Relaxed surfaces of CuCo8Ta9Ga2Ge7 (I-4m2)

Miller indices refer to the conventional cell with roughly a = 4.0 Å, c = 51.2 Å. A slab's termination, or an adsorbate's site, needn't be the most stable one. Unless it was free, the lattice is the bulk crystal's, which may come from another functional.

A (001) slab (16 Co, 2 Cu, 4 Ga, 14 Ge and 18 Ta atoms), relaxed in r2SCAN with the first 36 atoms held:
54
Lattice="5.6731 0 0 0 5.6731 0 0 0 39.0438" pbc="T T F"
Co 0 0 11.724
Co 2.837 2.837 11.724
Ta 1.418 1.418 13.141
Ge 4.255 1.418 13.137
Ge 1.418 4.255 13.137
Ta 4.255 4.255 13.141
Co 2.837 0 14.554
Co 0 2.837 14.554
Ge 1.418 1.418 15.968
Ta 4.255 1.418 15.967
Ta 1.418 4.255 15.967
Ge 4.255 4.255 15.968
Co 0 0 17.382
Co 2.837 2.837 17.382
Ta 1.418 1.418 18.796
Ge 4.255 1.418 18.796
Ge 1.418 4.255 18.796
Ta 4.255 4.255 18.796
Co 2.837 0 20.21
Co 0 2.837 20.21
Ge 1.418 1.418 21.624
Ta 4.255 1.418 21.624
Ta 1.418 4.255 21.624
Ge 4.255 4.255 21.624
Co 0 0 23.038
Co 2.837 2.837 23.038
Ta 1.418 1.418 24.451
Ge 4.255 1.418 24.455
Ge 1.418 4.255 24.455
Ta 4.255 4.255 24.451
Co 2.837 0 25.868
Co 0 2.837 25.868
Ge 1.418 1.418 27.268
Ta 4.255 1.418 27.287
Ta 1.418 4.255 27.287
Ge 4.255 4.255 27.268
Ga 4.572 1.101 7.44
Ga 1.101 4.572 7.44
Ta 1.801 1.801 7.665
Ta 3.872 3.872 7.665
Co 2.837 0 8.896
Co 0 2.837 8.896
Ge 1.395 1.395 10.333
Ta 4.225 1.449 10.29
Ta 1.449 4.225 10.29
Ge 4.278 4.278 10.333
Co 0 0 28.68
Co 2.837 2.837 28.68
Ta 1.418 1.418 30.034
Ta 4.255 4.255 30.034
Ga 4.255 1.418 30.175
Ga 1.418 4.255 30.175
Cu 2.837 0 31.638
Cu 0 2.837 31.638

A (001) slab (16 Co, 2 Cu, 4 Ga, 14 Ge and 18 Ta atoms), relaxed in r2SCAN:
54
Lattice="5.6731 0 0 0 5.6731 0 0 0 40.4961" pbc="T T F"
Cu 0 0 7.564
Ga 4.294 1.379 8.889
Ga 1.379 4.294 8.889
Ta 1.594 1.594 9.007
Ta 4.079 4.079 9.007
Co 2.837 0 10.365
Co 0 2.837 10.365
Ge 1.412 1.412 11.765
Ta 4.25 1.423 11.765
Ta 1.423 4.25 11.765
Ge 4.261 4.261 11.765
Co 0 0 13.173
Co 2.837 2.837 13.176
Ta 1.418 1.418 14.59
Ge 4.255 1.418 14.592
Ge 1.418 4.255 14.592
Ta 4.255 4.255 14.59
Co 2.837 0 16.006
Co 0 2.837 16.006
Ge 1.418 1.418 17.419
Ta 4.255 1.418 17.42
Ta 1.418 4.255 17.42
Ge 4.255 4.255 17.419
Co 0 0 18.834
Co 2.837 2.837 18.834
Ta 1.418 1.418 20.248
Ge 4.255 1.418 20.248
Ge 1.418 4.255 20.248
Ta 4.255 4.255 20.248
Co 2.837 0 21.662
Co 0 2.837 21.662
Ge 1.418 1.418 23.077
Ta 4.255 1.418 23.076
Ta 1.418 4.255 23.076
Ge 4.255 4.255 23.077
Co 0 0 24.49
Co 2.837 2.837 24.49
Ta 1.418 1.419 25.906
Ge 4.255 1.418 25.904
Ge 1.418 4.255 25.904
Ta 4.255 4.254 25.906
Co 2.837 0 27.32
Co 0 2.837 27.323
Ge 1.412 1.424 28.731
Ta 4.25 1.414 28.731
Ge 4.261 4.249 28.731
Ta 1.423 4.259 28.731
Co 0 0 30.131
Co 2.837 2.837 30.131
Ta 1.594 1.242 31.489
Ta 4.079 4.431 31.489
Ga 4.294 1.458 31.608
Ga 1.379 4.215 31.608
Cu 0 2.837 32.932

A (109) slab (32 Co, 4 Cu, 8 Ga, 28 Ge and 36 Ta atoms), relaxed in r2SCAN with the first 54 atoms held:
108
Lattice="4.0115 0 0 -2.0058 31.3214 0 0 0 26.4742" pbc="T T F"
Ge 0 2.367 10.746
Ge 2.006 5.822 10.728
Ga 0 9.327 10.745
Ga 2.006 12.856 10.78
Ge 0 16.36 10.797
Ge 2.006 19.816 10.779
Ge 0 23.285 10.772
Ge 2.006 26.752 10.763
Ge 0 30.219 10.753
Co 0 6.986 11.549
Co 0 0.053 11.568
Co 2.006 3.522 11.56
Cu 2.006 10.513 11.582
Co 0 14.041 11.615
Co 2.006 17.505 11.604
Co 0 20.973 11.596
Co 2.006 24.44 11.587
Co 0 27.908 11.578
Ta 2.006 8.102 12.336
Ta 2.006 1.208 12.383
Ta 0 4.682 12.378
Ta 2.006 15.189 12.425
Ta 0 18.663 12.421
Ta 2.006 22.128 12.411
Ta 0 25.596 12.402
Ta 2.006 29.064 12.393
Ta 0 11.769 12.468
Ge 0 0.055 14.024
Ge 2.006 3.511 14.006
Ga 0 7.015 14.023
Ge 2.006 24.44 14.041
Ge 0 27.907 14.032
Ga 2.006 10.544 14.058
Ge 0 14.048 14.075
Ge 2.006 17.504 14.058
Ge 0 20.973 14.05
Co 2.006 1.21 14.838
Co 0 4.674 14.827
Co 2.006 29.063 14.847
Cu 2.006 8.201 14.86
Co 0 11.729 14.894
Co 2.006 15.193 14.882
Co 0 18.661 14.874
Co 2.006 22.128 14.865
Co 0 25.596 14.856
Ta 2.006 5.79 15.614
Ta 0 2.37 15.656
Ta 0 9.457 15.746
Ta 2.006 12.877 15.704
Ta 0 16.351 15.699
Ta 2.006 19.816 15.689
Ta 0 23.284 15.68
Ta 2.006 26.752 15.671
Ta 0 30.217 15.661
Ge 2.006 1.201 7.688
Ge 0 4.674 7.684
Ge 2.006 8.131 7.675
Ga 0 11.654 7.71
Ga 2.006 15.226 7.692
Ge 0 18.657 7.734
Ge 2.006 22.128 7.715
Ge 0 25.592 7.706
Ge 2.006 29.057 7.697
Cu 2.006 12.846 8.238
Co 0 2.361 8.314
Co 2.006 5.833 8.31
Co 0 9.304 8.272
Co 2.006 19.827 8.347
Co 0 23.285 8.339
Co 2.006 26.748 8.331
Co 0 30.214 8.323
Co 0 16.362 8.383
Ta 2.006 10.43 9.012
Ta 0 0.05 9.083
Ta 2.006 3.515 9.072
Ta 0 6.991 9.074
Ta 0 14.073 9.143
Ta 2.006 17.512 9.128
Ta 0 20.977 9.112
Ta 2.006 24.44 9.103
Ta 0 27.905 9.093
Ge 2.006 1.169 17.288
Ga 0 4.705 17.337
Ga 2.006 8.211 17.33
Ge 2.006 15.202 17.347
Ge 0 18.668 17.34
Ge 2.006 22.132 17.331
Ge 0 25.595 17.322
Ge 2.006 29.052 17.311
Ge 0 11.755 17.362
Co 0 2.306 18.147
Co 0 30.2 18.143
Cu 2.006 5.884 18.249
Co 0 9.421 18.191
Co 2.006 12.898 18.191
Co 0 16.359 18.18
Co 2.006 19.824 18.17
Co 0 23.287 18.161
Co 2.006 26.748 18.152
Ta 2.006 3.4 18.847
Ta 0 0.016 18.893
Ta 0 7.205 18.94
Ta 2.006 10.576 18.89
Ta 0 14.056 18.924
Ta 2.006 17.516 18.911
Ta 0 20.979 18.902
Ta 2.006 24.441 18.894
Ta 0 27.898 18.889

A (107) slab (24 Co, 3 Cu, 6 Ga, 21 Ge and 27 Ta atoms), relaxed in r2SCAN with the first 33 atoms held:
81
Lattice="4.0115 0 0 -2.0058 29.194 0 0 0 26.4296" pbc="T T F"
Ta 2.006 13.15 11.148
Co 0 5.02 11.264
Ga 0 25.991 11.329
Ta 0 9.705 11.546
Co 2.006 1.579 11.664
Ge 2.006 22.508 11.705
Ta 2.006 6.263 11.945
Cu 2.006 27.265 12.027
Ge 0 19.076 12.111
Ta 0 2.812 12.34
Co 0 23.756 12.39
Ge 2.006 15.629 12.508
Co 2.006 20.315 12.791
Ta 0 28.612 12.766
Ge 0 12.185 12.907
Ta 2.006 24.953 13.047
Co 0 16.869 13.188
Ge 2.006 8.741 13.305
Ta 0 21.559 13.473
Co 2.006 13.425 13.587
Ge 0 5.295 13.702
Ta 2.006 18.108 13.868
Co 0 9.981 13.985
Ge 2.006 1.863 14.108
Ta 0 14.665 14.267
Co 2.006 6.537 14.383
Ga 2.006 27.573 14.484
Ta 2.006 11.221 14.665
Co 0 3.091 14.781
Ga 0 24.062 14.846
Ta 0 7.776 15.063
Ge 2.006 20.578 15.223
Co 0 28.844 15.181
Ga 0 2.523 7.638
Ga 0 28.051 8.054
Co 2.006 3.668 8.299
Cu 0 0.128 8.426
Ge 2.006 24.508 8.42
Ge 0 21.046 8.809
Ta 0 4.915 8.943
Co 0 25.749 8.878
Ta 2.006 1.448 9.189
Ge 2.006 17.58 9.203
Co 2.006 22.273 9.303
Ta 2.006 26.957 9.47
Ge 0 14.129 9.619
Co 0 18.806 9.698
Ta 0 23.51 9.921
Ge 2.006 10.7 10.03
Co 2.006 15.349 10.108
Ge 0 7.289 10.215
Ta 2.006 20.042 10.308
Co 0 11.9 10.522
Ge 2.006 3.807 10.634
Ta 0 16.593 10.711
Ga 0 0.325 10.938
Co 2.006 8.459 10.89
Ta 2.006 4.335 15.436
Ge 0 17.139 15.631
Cu 2.006 25.369 15.669
Ta 0 0.888 15.863
Ge 2.006 13.705 16.034
Co 0 21.792 15.96
Co 2.006 18.376 16.34
Ta 0 26.805 16.301
Ge 0 10.268 16.434
Ta 2.006 22.987 16.503
Co 0 14.944 16.738
Ge 2.006 6.831 16.828
Ta 0 19.593 16.934
Co 2.006 11.508 17.132
Ge 0 3.414 17.199
Ta 2.006 16.173 17.329
Co 0 8.075 17.524
Ta 0 12.738 17.727
Ge 0 29.1 17.703
Co 2.006 4.646 17.898
Ta 2.006 9.301 18.122
Co 0 1.285 18.226
Ta 0 5.868 18.514
Ta 2.006 2.433 18.86

A (101) slab (24 Co, 3 Cu, 6 Ga, 21 Ge and 27 Ta atoms), relaxed in r2SCAN with the first 29 atoms held:
81
Lattice="4.0115 0 0 -2.0058 25.6746 0 0 0 26.6642" pbc="T T F"
Ta 2.006 23.986 11.216
Ga 0 1.291 11.449
Co 2.006 2.736 11.562
Ta 0 4.137 11.672
Ge 0 6.961 11.894
Co 2.006 8.373 12.004
Ta 0 9.782 12.115
Ge 0 12.602 12.336
Co 2.006 14.012 12.446
Ta 0 15.422 12.557
Ge 0 18.244 12.778
Co 2.006 19.653 12.888
Ta 0 21.067 12.999
Ga 0 23.913 13.222
Cu 2.006 25.361 13.335
Ta 2.006 1.219 13.455
Ge 2.006 3.999 13.673
Co 0 5.395 13.783
Ta 2.006 6.808 13.893
Ge 2.006 9.626 14.114
Co 0 11.036 14.225
Ta 2.006 12.446 14.335
Ge 2.006 15.265 14.556
Co 0 16.675 14.667
Ta 2.006 18.083 14.777
Ge 2.006 20.892 14.997
Co 0 22.312 15.108
Ta 2.006 23.673 15.215
Ga 0 0.978 15.448
Ga 0 1.963 7.548
Co 2.006 3.261 7.683
Ta 0 4.692 7.726
Ge 0 7.426 7.878
Co 2.006 8.797 8.092
Ta 0 10.223 8.173
Ge 0 12.99 8.308
Co 2.006 14.384 8.537
Ta 0 15.802 8.62
Ge 0 18.552 8.725
Co 2.006 19.971 8.998
Ta 0 21.293 9.036
Cu 0 0.033 9.263
Ta 2.006 1.589 9.379
Ga 0 24.415 9.399
Ge 2.006 4.371 9.718
Co 0 5.738 9.803
Ta 2.006 7.171 9.872
Ge 2.006 9.963 10.134
Co 0 11.332 10.227
Ta 2.006 12.774 10.312
Ge 2.006 15.57 10.57
Co 0 16.947 10.67
Ta 2.006 18.378 10.774
Ge 2.006 21.201 11.008
Co 0 22.596 11.05
Co 2.006 2.399 15.552
Ta 0 3.835 15.702
Ge 0 6.653 15.878
Co 2.006 8.029 16.005
Ta 0 9.477 16.142
Ge 0 12.292 16.321
Co 2.006 13.664 16.444
Ta 0 15.111 16.582
Ge 0 17.931 16.764
Co 2.006 19.303 16.876
Ta 0 20.759 17.004
Ga 0 23.678 17.227
Ta 2.006 1.045 17.428
Cu 2.006 25.145 17.426
Ge 2.006 3.723 17.739
Co 0 5.16 17.704
Ta 2.006 6.588 17.839
Co 0 10.795 18.143
Ge 2.006 9.365 18.151
Ta 2.006 12.223 18.284
Ge 2.006 14.984 18.601
Co 0 16.417 18.576
Ta 2.006 17.83 18.712
Co 0 22.007 19.03
Ge 2.006 20.532 19.082
Ta 2.006 23.239 19.134
